Relaxed surfaces of Ba4Nb6O19 (I23)

Miller indices refer to the conventional cell with roughly a = 9.6 Å. A slab's termination, or an adsorbate's site, needn't be the most stable one. Unless it was free, the lattice is the bulk crystal's, which may come from another functional.

A (211) slab (12 Ba, 18 Nb and 57 O atoms), relaxed in r2SCAN+rVV10 with the first 33 atoms held:
87
Lattice="8.2852 0 0 0 13.5296 0 0 0 27.2895" pbc="T T F"
Nb 3.644 9.067 11.485
O 3.512 2.463 11.578
O 3.512 11.066 11.578
O 0.645 2.12 11.806
Ba 4.679 0 12.545
O 1.879 13.161 12.481
O 2.011 4.302 12.639
O 4.641 4.936 12.58
O 2.011 9.228 12.639
Nb 1.88 11.227 12.732
Ba 7.441 4.696 12.867
Ba 7.441 8.834 12.867
O 7.535 0 13
O 4.641 8.963 13.218
Nb 0.882 1.08 13.438
Nb 3.644 3.382 13.356
O 5.341 2.489 13.705
O 5.943 11.409 13.918
O 2.58 1.829 14.037
O 0.42 11.083 14.017
O 0 6.765 14.062
Ba 2.534 6.765 14.062
O 3.181 11.332 14.25
O 8.103 2.447 14.442
Nb 7.403 12.449 14.685
Nb 4.641 10.147 14.767
O 0.75 0 15.123
O 3.407 4.276 15.073
O 6.169 0.368 15.306
Nb 6.405 2.302 15.391
O 6.274 4.302 15.484
O 6.274 9.228 15.484
O 3.407 8.885 15.711
O 5.743 9.015 7.789
O 7.05 3.274 7.982
O 7.309 6.325 8.259
O 1.993 11.322 8.487
O 7.507 11.375 8.871
Ba 4.594 2.086 9.025
Ba 4.728 11.287 9.013
Nb 7.156 4.641 9.103
O 4.684 6.686 9.058
Ba 1.836 6.829 9.115
Nb 6.249 7.946 9.075
O 1.912 2.096 9.386
O 8.129 8.62 9.398
Nb 0.697 10.446 9.387
O 2.552 9.134 9.932
O 3.163 4.649 10.003
O 5.502 0.084 10.067
Ba 8.074 0.143 10.157
O 5.755 4.074 10.229
O 0.433 4.566 10.168
O 5.394 9.072 10.524
Nb 1.932 3.291 10.754
Nb 4.666 5.755 10.829
O 6.41 6.506 10.985
O 0.634 11.106 11.186
O 3.396 7.08 11.483
Ba 7.187 6.872 16.354
O 4.401 6.442 16.499
O 7.468 11.72 16.472
Nb 4.6 4.504 16.646
O 0.964 5.152 16.614
O 4.762 10.994 16.598
Ba 1.968 2.008 16.698
O 4.862 2.503 16.657
Ba 1.958 11.529 16.755
O 7.502 2.192 17.121
Nb 3.834 8.165 17.43
Nb 6.465 10.325 17.441
O 2.899 0.03 17.596
O 8.169 9.286 17.77
O 3.2 4.3 17.959
Ba 5.215 0.046 18.114
O 6.003 4.706 18.095
O 5.481 8.568 18.069
Nb 1.513 5.27 18.277
O 2.668 9.422 18.305
O 2.665 6.96 18.488
Nb 7.086 3.259 18.621
O 0.231 6.638 18.824
O 6.232 11.24 18.915
Nb 1.087 8.408 18.998
O 0.566 3.821 19.167
O 6.246 2.156 19.683
O 0.894 8.907 20.616

A (100) slab (12 Ba, 18 Nb and 57 O atoms), relaxed in r2SCAN+rVV10 with the first 43 atoms held:
87
Lattice="9.5669 0 0 0 9.5669 0 0 0 30.9526" pbc="T T F"
Nb 4.783 0 12.221
Ba 1.463 1.463 12.156
O 4.578 1.991 12.162
O 4.989 7.576 12.162
Ba 8.104 8.104 12.156
O 1.469 4.578 12.683
O 8.097 4.989 12.683
O 6.253 0.206 13.486
O 3.314 9.361 13.486
Nb 0 4.783 13.949
O 9.361 2.793 14.007
Ba 6.246 3.321 14.013
Ba 3.321 6.246 14.013
O 0.206 6.774 14.007
O 0 0 14.176
O 1.991 1.469 15.27
O 7.576 8.097 15.27
Nb 3.256 0 15.476
Nb 6.311 0 15.476
O 4.783 1.3 15.476
Nb 0 1.528 15.476
O 1.3 4.783 15.476
O 4.783 4.783 15.476
O 8.267 4.783 15.476
Nb 0 8.039 15.476
O 4.783 8.267 15.476
O 7.576 1.469 15.682
O 1.991 8.097 15.682
O 0 0 16.776
O 0.206 2.793 16.946
Ba 3.321 3.321 16.939
Ba 6.246 6.246 16.939
O 9.361 6.774 16.946
Nb 0 4.783 17.004
O 3.314 0.206 17.467
O 6.253 9.361 17.467
O 8.097 4.578 18.269
O 1.469 4.989 18.269
Nb 4.783 0 18.732
Ba 8.104 1.463 18.797
O 4.989 1.991 18.79
O 4.578 7.576 18.79
Ba 1.463 8.104 18.797
O 3.298 0.057 7.937
O 6.269 9.51 7.937
Nb 4.783 0 8.949
O 5.01 1.989 9.334
O 4.557 7.578 9.334
Ba 7.876 1.298 9.355
Ba 1.69 8.268 9.355
O 4.783 4.783 9.463
O 2.632 3.351 10.377
O 9.487 3.543 10.372
O 0.08 6.023 10.372
O 6.935 6.216 10.377
Nb 4.61 3.242 10.619
Nb 4.957 6.325 10.619
O 0 0 10.733
O 6.793 3.366 10.745
O 2.774 6.201 10.745
O 3.434 0.014 10.795
Nb 8.022 4.72 10.817
Nb 1.545 4.847 10.817
O 6.133 9.553 10.795
O 4.783 4.783 12.011
O 4.783 4.783 18.942
Nb 1.545 4.72 20.135
Nb 8.022 4.847 20.135
O 0 0 20.22
O 6.133 0.014 20.158
O 2.774 3.366 20.207
O 6.793 6.201 20.207
O 3.434 9.553 20.158
Nb 4.957 3.242 20.334
Nb 4.61 6.325 20.334
O 6.935 3.351 20.575
O 0.08 3.543 20.58
O 9.487 6.023 20.58
O 2.632 6.216 20.575
O 4.783 4.783 21.49
Ba 1.69 1.298 21.598
O 4.557 1.989 21.619
O 5.01 7.578 21.619
Ba 7.876 8.268 21.598
Nb 4.783 0 22.004
O 6.269 0.057 23.016
O 3.298 9.51 23.016

A (411) slab (20 Ba, 30 Nb and 95 O atoms), relaxed in r2SCAN+rVV10 with the first 60 atoms held:
145
Lattice="13.5296 0 0 -6.7648 14.3504 0 0 0 28.5238" pbc="T T F"
O 11.083 2.773 12.03
O 6.765 3.189 11.958
O 8.885 8.332 12.218
O 2.447 3.468 12.275
Nb -1.08 4.207 12.319
Nb -3.382 13.841 12.271
O 2.198 12.844 12.41
O 1.829 0.7 12.637
Ba 6.765 0.751 12.648
O 0.368 5.564 12.58
Nb 2.302 5.359 12.726
O 4.302 5.511 12.78
O 9.228 5.511 12.78
Ba -2.069 10.055 12.834
Ba 2.069 10.055 12.834
O 11.332 0.179 13.006
O 6.765 10 12.988
O -4.276 12.303 13.069
O 0 2.756 13.184
O 6.396 7.329 13.204
O -2.463 7.244 13.392
O 2.463 7.244 13.392
Nb 4.463 7.396 13.446
O 4.644 11.781 13.438
O 4.276 0.186 13.859
Nb 7.845 8.548 13.853
Nb 3.382 13.265 13.901
Ba 6.765 4.652 14.027
O -1.829 4.698 14.051
O 0 9.567 14.213
O 4.318 9.151 14.285
O 8.885 0.36 14.473
Nb 10.147 5.869 14.526
O -4.318 9.846 14.53
Nb 5.685 10.585 14.573
O 2.198 4.872 14.665
O 7.133 11.942 14.835
Ba 0 7.129 14.903
O 8.594 7.078 14.892
Nb -4.463 11.737 14.981
O -2.463 11.889 15.034
O 2.463 11.889 15.034
Ba 2.069 2.082 15.089
Ba 11.461 2.082 15.089
O 6.765 2.028 15.243
O 9.254 4.33 15.324
O 4.567 6.557 15.26
O 6.765 9.134 15.439
O -0.368 13.707 15.459
O -4.302 13.622 15.647
O 4.302 13.622 15.647
O 4.644 3.809 15.693
Nb -2.302 13.774 15.701
Nb 7.845 0.576 16.108
O -2.489 6.564 16.114
Nb 3.382 5.293 16.155
Ba 0 11.03 16.282
O 4.936 11.076 16.306
O 4.318 1.178 16.54
O 0 1.594 16.468
O -2.928 9.357 7.815
O -4.412 14.323 7.867
Ba -4.528 11.743 8.428
O 2.3 6.937 8.452
O 4.453 1.949 8.578
O -0.468 11.167 8.639
O 0.032 8.703 8.845
O -2.049 13.445 8.947
Nb -1.797 9.457 9.139
Nb 3.358 0.656 9.178
O 5.044 6.777 9.277
O 2.279 11.865 9.319
Nb 1.146 10.205 9.443
Ba 0.169 6.046 9.544
Nb 3.418 7.269 9.829
O 7.324 10.79 9.837
O 2.597 9.166 9.93
O 2.097 1.988 10.014
Nb -1.1 12.46 10.08
O -2.478 10.893 10.158
O 8.889 6.407 10.253
O 0.482 13.604 10.32
O -2.206 8.108 10.489
Ba 6.804 8.495 10.468
Nb 2.399 13.288 10.536
O 9.447 0.945 10.562
Ba 4.587 3.544 10.597
O -4.239 13.431 10.583
O 4.309 13.421 10.598
O -0.465 0.998 10.816
O -0.014 3.654 10.77
Ba 8.827 3.77 10.759
O 2.496 5.862 10.827
O 0.318 10.577 11.019
O 4.357 0.846 11.231
O -2.129 5.392 11.163
Nb 11.319 0.956 11.332
Nb 10.085 6.902 11.509
Nb 1.135 2.169 11.572
O 4.271 8.076 11.645
Ba 6.912 12.388 11.606
O -1.652 12.669 11.882
O 1.962 6.845 16.669
Nb 5.654 2.563 16.811
O 9.24 1.946 16.897
O -4.531 11.248 16.881
O -1.451 8.911 16.983
Nb 3.453 12.322 16.97
Nb 9.071 3.796 17.118
Ba 6.801 13.39 17.091
O 1.846 13.489 17.076
O 2.397 3.963 17.204
O 7.221 3.964 17.196
Ba 4.7 8.5 17.24
Ba 8.757 8.607 17.243
O 11.226 3.894 17.421
O -2.207 12.955 17.507
O 6.729 1.167 17.654
Nb -2.159 5.79 17.804
O 2.442 10.737 17.833
O -0.297 5.776 17.883
O 3.942 5.832 17.994
O 9.379 5.276 18.325
O 6.754 7.745 18.295
O 4.426 12.95 18.296
Ba 0.266 3.037 18.411
O 4.999 3.186 18.477
Nb 1.582 6.748 18.512
Nb -1.528 9.01 18.745
Nb -3.457 12.023 18.659
O -4.787 13.241 18.849
O -3.114 9.996 19.011
O -0.233 10.447 18.968
O -2.365 7.217 19.055
O 2.747 8.162 19.076
O 0.299 8.04 19.224
Nb 3.436 4.164 19.309
Ba 6.618 5.668 19.307
Nb 1.616 9.801 19.31
Ba 4.382 0.643 19.462
O 1.763 5.288 19.629
O 2.625 2.559 19.734
O -2.548 12.514 20.121
O 4.467 4.728 20.636
O 2.064 10.425 20.833

A (110) slab (8 Ba, 12 Nb and 38 O atoms), relaxed in r2SCAN+rVV10 with the first 24 atoms held:
58
Lattice="8.2852 0 0 -2.7617 7.8113 0 0 0 29.2523" pbc="T T F"
O 5.943 4.094 12.218
Nb 4.641 2.577 12.323
O 3.407 1.011 12.509
O 6.274 1.422 12.484
O 3.181 3.861 12.467
O -0.75 6.389 12.484
Nb -0.882 4.611 13.403
Nb 0.882 7.106 13.403
O 8.103 0.381 14.339
O 4.773 2.483 14.322
O 0.75 5.328 14.322
O 2.58 7.455 14.296
Nb 6.405 1.329 14.483
O -0.883 3.062 14.587
Ba 1.917 2.711 14.716
O 6.169 5.555 14.665
O -0.182 7.787 14.956
Nb -1.88 7.188 15.705
O 6.169 1.244 16.417
O 0.75 1.061 16.785
O 2.762 3.906 16.785
Ba 5.296 3.906 16.785
Ba 1.917 6.295 16.785
O 4.773 6.75 16.785
O 3.831 3.995 7.602
O 3.678 1.113 8.308
Ba 3.397 6.538 8.364
Nb 3.559 2.82 8.952
O 0.714 5.303 9.626
O 1.855 2.726 9.868
O 5.106 7.655 9.87
O 3.466 4.851 10.104
Ba -0.577 7.562 10.079
Ba -0.807 2.318 10.246
O 4.87 2.462 10.361
Nb 1.783 4.6 10.936
O 1.877 6.332 11.877
O 0.4 3.751 12.132
Ba 4.534 6.439 12.239
O -0.932 6.343 17.19
Nb 7.451 0.603 17.8
O -0.843 2.435 18.67
Ba 2.033 2.684 18.842
O 3.145 7.613 18.824
O 3.08 0.238 19.246
O 0.748 5.298 19.196
O 0.306 0.035 19.253
O 4.695 2.427 19.265
O 6.073 4.861 19.312
Nb -1.109 6.518 19.296
Nb 4.781 0.557 20.088
Nb 6.467 3.125 20.124
Nb 0.987 5.19 21.035
O 2.311 4.025 21.142
O -0.796 6.366 21.064
O 5.925 1.654 21.24
O -0.477 3.772 21.251
O 1.801 6.953 21.349

A (211) slab (20 Ba, 30 Nb and 95 O atoms), relaxed in r2SCAN+rVV10 with the first 58 atoms held:
145
Lattice="8.2852 0 0 0 13.5296 0 0 0 35.1008" pbc="T T F"
O 5.341 2.489 13.705
O 5.943 11.409 13.918
O 2.58 1.829 14.037
O 0.42 11.083 14.017
O 0 6.765 14.062
Ba 2.534 6.765 14.062
O 3.181 11.332 14.25
O 8.103 2.447 14.442
Nb 7.403 12.449 14.685
Nb 4.641 10.147 14.767
O 0.75 0 15.123
O 3.407 4.276 15.073
O 6.169 0.368 15.306
Nb 6.405 2.302 15.391
O 6.274 4.302 15.484
O 6.274 9.228 15.484
O 3.407 8.885 15.711
O 4.641 6.396 16.387
O 4.773 2.463 16.545
Ba 7.441 6.765 16.451
O 4.773 11.066 16.545
O 7.402 11.7 16.486
Nb 4.641 4.463 16.638
Ba 1.917 2.069 16.773
Ba 1.917 11.461 16.773
O 2.011 6.765 16.906
O 7.402 2.198 17.124
Nb 3.644 7.845 17.344
Nb 6.405 10.147 17.262
O 8.103 9.254 17.611
O 0.42 4.644 17.824
O 3.181 4.318 17.923
O 5.341 8.594 17.943
O 2.762 0 17.967
Ba 5.296 0 17.967
O 5.943 4.567 18.156
O 2.58 9.211 18.348
Nb 1.88 5.685 18.591
Nb 7.403 3.382 18.673
O 3.512 6.765 19.029
O 6.169 11.041 18.979
O 0.645 7.133 19.212
Nb 0.882 9.067 19.296
O 0.75 2.463 19.389
O 0.75 11.066 19.389
O 6.169 2.12 19.617
O 7.402 13.161 20.292
Ba 1.917 0 20.356
O 1.879 4.936 20.391
O 7.535 4.302 20.451
O 7.535 9.228 20.451
Nb 7.403 11.227 20.544
Ba 4.679 4.696 20.678
Ba 4.679 8.834 20.678
O 4.773 0 20.812
O 1.879 8.963 21.03
Nb 6.405 1.08 21.249
Nb 0.882 3.382 21.167
O 5.776 8.979 7.771
O 7.034 3.288 8.02
O 7.382 6.326 8.3
O 1.996 11.303 8.462
O 7.505 11.382 8.863
Ba 4.659 2.102 9.041
Ba 4.77 11.321 8.974
O 4.764 6.622 9.079
Ba 1.855 6.786 9.135
Nb 6.273 7.922 9.071
Nb 7.173 4.646 9.151
O 1.94 2.074 9.355
Nb 0.697 10.456 9.381
O 8.135 8.624 9.453
O 2.551 9.128 9.879
O 5.523 0.077 10.054
O 3.2 4.634 10.052
Ba 8.079 0.131 10.188
O 0.474 4.541 10.172
O 5.806 4.078 10.316
O 5.384 9.077 10.496
Nb 1.977 3.239 10.732
Nb 4.701 5.764 10.913
O 6.43 6.54 11.054
O 0.68 11.145 11.165
Nb 3.633 9.128 11.398
O 3.414 7.095 11.461
O 3.553 2.419 11.57
O 3.566 11.066 11.553
O 0.635 2.159 11.821
O 1.904 13.169 12.496
Ba 4.681 0.032 12.57
O 2.056 4.298 12.646
O 1.994 9.259 12.621
O 4.697 4.963 12.677
Ba 7.369 8.763 12.805
Nb 1.876 11.21 12.775
Ba 7.5 4.62 12.926
O 7.543 13.521 12.984
O 4.637 8.974 13.232
Nb 0.904 1.082 13.435
Nb 3.605 3.428 13.358
O 2.574 2.474 21.535
O 8.11 1.831 21.838
O 5.526 6.794 21.813
O 5.88 11.102 21.794
O 3.111 11.481 21.781
Ba 8.025 6.739 21.851
O 0.369 11.245 22.069
O 5.327 2.451 22.245
Nb 4.66 12.462 22.509
Nb 1.994 10.116 22.604
O 6.269 0.016 22.93
O 0.687 4.228 22.915
O 3.431 0.414 23.168
Nb 3.634 2.325 23.188
O 3.513 9.185 23.215
O 3.443 4.35 23.264
O 0.588 8.781 23.547
Ba 4.437 6.851 24.145
O 4.668 11.697 24.286
O 6.512 5.164 24.399
O 1.65 6.431 24.359
Ba 7.525 2.001 24.515
O 2.162 2.509 24.535
Nb 1.856 4.52 24.496
O 1.996 10.892 24.46
Ba 7.496 11.485 24.541
O 4.8 2.246 24.901
Nb 1.066 8.175 25.252
Nb 3.716 10.313 25.335
O 0.165 13.526 25.37
O 5.425 9.296 25.582
O 0.43 4.287 25.794
O 2.759 8.557 25.85
Ba 2.475 0.055 25.911
O 3.266 4.725 25.92
Nb 7.042 5.272 26.073
O 8.2 9.421 26.165
O 8.183 6.959 26.314
Nb 4.339 3.254 26.415
O 5.746 6.642 26.609
Nb 6.613 8.396 26.825
O 3.524 11.246 26.791
O 6.092 3.835 26.974
O 3.517 2.123 27.467
O 6.398 8.866 28.448
